Relaxed structures: Pnnm PtGe2(110) on R-3m Sb(0001)

5 cells of PtGe2(110) on 8 of Sb(0001), with [1-10] along [1-210]; the film is strained by +2.2% and +2.1% in the plane and −1.1% along its normal. The learned potential PET-MAD placed the film on the substrate, for up to three pairs of terminations. DFT then relaxed up to 6 Å on each side of the interface, with the rest of the substrate held and the rest of the film rigid, and the same atoms of each slab alone.

The interface (60 Ge, 30 Pt and 64 Sb atoms), relaxed in r2SCAN+rVV10:
154
Lattice="8.6593 0 0 0 14.9984 0 0 0 40.32" pbc="T T F"
Sb 0.001 0.005 7.237
Sb 4.33 0.005 7.237
Sb 2.166 3.755 7.237
Sb 6.495 3.755 7.237
Sb 0.001 7.504 7.237
Sb 4.33 7.504 7.237
Sb 2.166 11.254 7.237
Sb 6.495 11.254 7.237
Sb 2.168 1.255 8.738
Sb 6.497 1.255 8.738
Sb 0.003 5.004 8.738
Sb 4.332 5.004 8.738
Sb 2.168 8.754 8.738
Sb 6.497 8.754 8.738
Sb 0.003 12.503 8.738
Sb 4.332 12.503 8.738
Sb 0.005 2.503 11.058
Sb 4.335 2.503 11.058
Sb 2.17 6.253 11.058
Sb 6.499 6.253 11.058
Sb 0.005 10.002 11.058
Sb 4.335 10.002 11.058
Sb 2.17 13.752 11.058
Sb 6.499 13.752 11.058
Sb 0 0 12.548
Sb 4.33 0 12.548
Sb 2.165 3.75 12.548
Sb 6.494 3.75 12.548
Sb 0 7.499 12.548
Sb 4.33 7.499 12.548
Sb 2.165 11.249 12.548
Sb 6.494 11.249 12.548
Sb 2.165 1.25 14.809
Sb 6.494 1.25 14.809
Sb 0 5 14.809
Sb 4.33 5 14.809
Sb 2.165 8.749 14.809
Sb 6.494 8.749 14.809
Sb 0 12.499 14.809
Sb 4.33 12.499 14.809
Sb 4.308 2.529 16.314
Sb 8.638 2.519 16.325
Sb 2.145 6.254 16.334
Sb 0.001 10.032 16.293
Sb 4.322 10.016 16.312
Sb 6.524 13.773 16.324
Sb 6.454 6.338 16.428
Sb 2.251 13.816 16.41
Sb 6.549 11.229 18.331
Sb 4.294 14.972 18.39
Sb 6.578 3.757 18.54
Sb 4.315 7.573 18.467
Sb 0.03 14.937 18.487
Sb 2.198 3.603 18.576
Sb 0.281 7.551 18.674
Sb 1.995 11.093 18.778
Sb 4.311 12.474 19.75
Sb 4.315 5.053 19.929
Sb 6.551 8.797 19.89
Sb 0.028 5.049 20.038
Sb 8.472 12.534 20.121
Sb 2.336 1.129 20.258
Sb 7.002 1.478 20.254
Sb 2.143 8.986 20.816
Ge 4.793 0.798 21.68
Ge 4.738 9.672 21.741
Ge 3.678 3.502 22.288
Ge 3.666 6.679 22.301
Ge 3.662 12.707 22.408
Ge 7.872 2.263 22.806
Ge 7.898 5.136 22.774
Ge 7.8 7.997 22.844
Ge 7.908 11.24 22.831
Ge 7.905 14.124 22.812
Pt 0.978 9.545 23.393
Pt 5.447 14.191 23.506
Pt 1.024 0.735 23.554
Pt 5.481 2.2 23.636
Pt 1.296 3.634 23.589
Pt 5.405 5.124 23.577
Pt 1.271 6.591 23.596
Pt 5.398 8.104 23.572
Pt 5.46 11.202 23.556
Pt 1.296 12.724 23.619
Ge 2.986 8.278 24.449
Ge 2.97 11 24.415
Ge 3.045 2.036 24.497
Ge 3.058 5.122 24.535
Ge 3.027 14.336 24.464
Ge 6.169 0.651 25.448
Ge 6.147 9.653 25.43
Ge 6.225 3.703 25.491
Ge 6.195 6.621 25.453
Ge 6.185 12.689 25.453
Ge 8.649 0.661 25.819
Ge 0.062 3.659 25.784
Ge 0.042 6.655 25.783
Ge 8.645 9.643 25.764
Ge 0.046 12.664 25.777
Ge 3.157 2.157 26.946
Ge 3.148 8.17 26.923
Ge 3.153 11.155 26.899
Ge 3.157 14.158 26.92
Ge 3.16 5.165 26.981
Pt 5.074 0.662 27.71
Pt 0.745 2.162 27.711
Pt 5.074 3.662 27.71
Pt 0.745 5.161 27.711
Pt 5.074 6.662 27.71
Pt 0.745 8.161 27.711
Pt 5.074 9.661 27.71
Pt 0.745 11.161 27.711
Pt 5.074 12.661 27.71
Pt 0.745 14.16 27.711
Ge 6.985 2.16 28.448
Ge 6.985 5.16 28.448
Ge 6.985 8.16 28.448
Ge 6.985 11.159 28.448
Ge 6.985 14.159 28.448
Ge 1.478 0.662 29.632
Ge 1.478 3.662 29.632
Ge 1.478 6.662 29.632
Ge 1.478 9.661 29.632
Ge 1.478 12.661 29.632
Ge 3.969 0.66 29.966
Ge 3.969 3.659 29.966
Ge 3.969 6.659 29.966
Ge 3.969 9.659 29.966
Ge 3.969 12.659 29.966
Ge 7.113 2.155 30.936
Ge 7.113 5.154 30.936
Ge 7.113 8.154 30.936
Ge 7.113 11.154 30.936
Ge 7.113 14.153 30.936
Pt 0.296 0.657 31.847
Pt 4.669 2.162 31.849
Pt 0.296 3.657 31.847
Pt 4.669 5.161 31.849
Pt 0.296 6.656 31.847
Pt 4.669 8.161 31.849
Pt 0.296 9.656 31.847
Pt 4.669 11.161 31.849
Pt 0.296 12.656 31.847
Pt 4.669 14.16 31.849
Ge 2.257 2.158 32.475
Ge 2.257 5.157 32.475
Ge 2.257 8.157 32.475
Ge 2.257 11.157 32.475
Ge 2.257 14.156 32.475
Ge 6.474 0.654 33.217
Ge 6.474 3.654 33.217
Ge 6.474 6.653 33.217
Ge 6.474 9.653 33.217
Ge 6.474 12.653 33.217

The strained slab of Pnnm PtGe2(110) alone (60 Ge and 30 Pt atoms), relaxed in r2SCAN+rVV10:
90
Lattice="8.6593 0 0 0 14.9984 0 0 0 25.6" pbc="T T F"
Ge 3.65 0.664 7.376
Ge 3.649 3.664 7.376
Ge 3.649 6.663 7.376
Ge 3.649 9.664 7.376
Ge 3.649 12.663 7.376
Ge 7.863 2.164 8.022
Ge 7.863 5.164 8.022
Ge 7.863 8.164 8.022
Ge 7.863 11.163 8.022
Ge 7.863 14.163 8.022
Pt 1.185 0.665 8.65
Pt 5.434 2.164 8.654
Pt 1.185 3.664 8.65
Pt 5.434 5.164 8.654
Pt 1.185 6.664 8.65
Pt 5.434 8.164 8.654
Pt 1.185 9.664 8.65
Pt 5.434 11.163 8.654
Pt 1.185 12.664 8.65
Pt 5.434 14.163 8.654
Ge 3.014 2.165 9.601
Ge 3.014 5.164 9.601
Ge 3.014 8.164 9.601
Ge 3.014 11.164 9.601
Ge 3.014 14.163 9.601
Ge 6.165 0.665 10.545
Ge 6.165 3.664 10.545
Ge 6.165 6.664 10.545
Ge 6.165 9.664 10.545
Ge 6.165 12.664 10.545
Ge 8.645 0.665 10.882
Ge 8.645 3.664 10.882
Ge 8.645 6.664 10.882
Ge 8.645 9.664 10.882
Ge 8.645 12.664 10.882
Ge 3.122 2.165 12.063
Ge 3.122 5.165 12.063
Ge 3.122 8.164 12.063
Ge 3.122 11.164 12.063
Ge 3.122 14.164 12.063
Pt 5.04 0.665 12.805
Pt 0.711 2.165 12.805
Pt 5.04 3.665 12.805
Pt 0.711 5.165 12.805
Pt 5.04 6.665 12.805
Pt 0.711 8.164 12.805
Pt 5.04 9.664 12.805
Pt 0.711 11.164 12.805
Pt 5.04 12.664 12.805
Pt 0.711 14.164 12.805
Ge 6.951 2.164 13.543
Ge 6.951 5.163 13.543
Ge 6.951 8.163 13.543
Ge 6.951 11.163 13.543
Ge 6.951 14.162 13.543
Ge 1.444 0.665 14.726
Ge 1.444 3.665 14.726
Ge 1.444 6.665 14.726
Ge 1.444 9.664 14.726
Ge 1.444 12.664 14.726
Ge 3.935 0.663 15.061
Ge 3.935 3.663 15.061
Ge 3.935 6.662 15.061
Ge 3.935 9.662 15.061
Ge 3.935 12.662 15.061
Ge 7.079 2.158 16.031
Ge 7.079 5.158 16.031
Ge 7.079 8.157 16.031
Ge 7.079 11.157 16.031
Ge 7.079 14.157 16.031
Pt 0.262 0.66 16.941
Pt 4.635 2.165 16.944
Pt 0.262 3.66 16.941
Pt 4.635 5.165 16.944
Pt 0.262 6.66 16.941
Pt 4.635 8.164 16.944
Pt 0.262 9.659 16.941
Pt 4.635 11.164 16.944
Pt 0.262 12.659 16.941
Pt 4.635 14.164 16.944
Ge 2.223 2.161 17.57
Ge 2.223 5.16 17.57
Ge 2.223 8.16 17.57
Ge 2.223 11.16 17.57
Ge 2.223 14.159 17.57
Ge 6.44 0.657 18.311
Ge 6.44 3.657 18.311
Ge 6.44 6.656 18.311
Ge 6.44 9.656 18.311
Ge 6.44 12.656 18.311
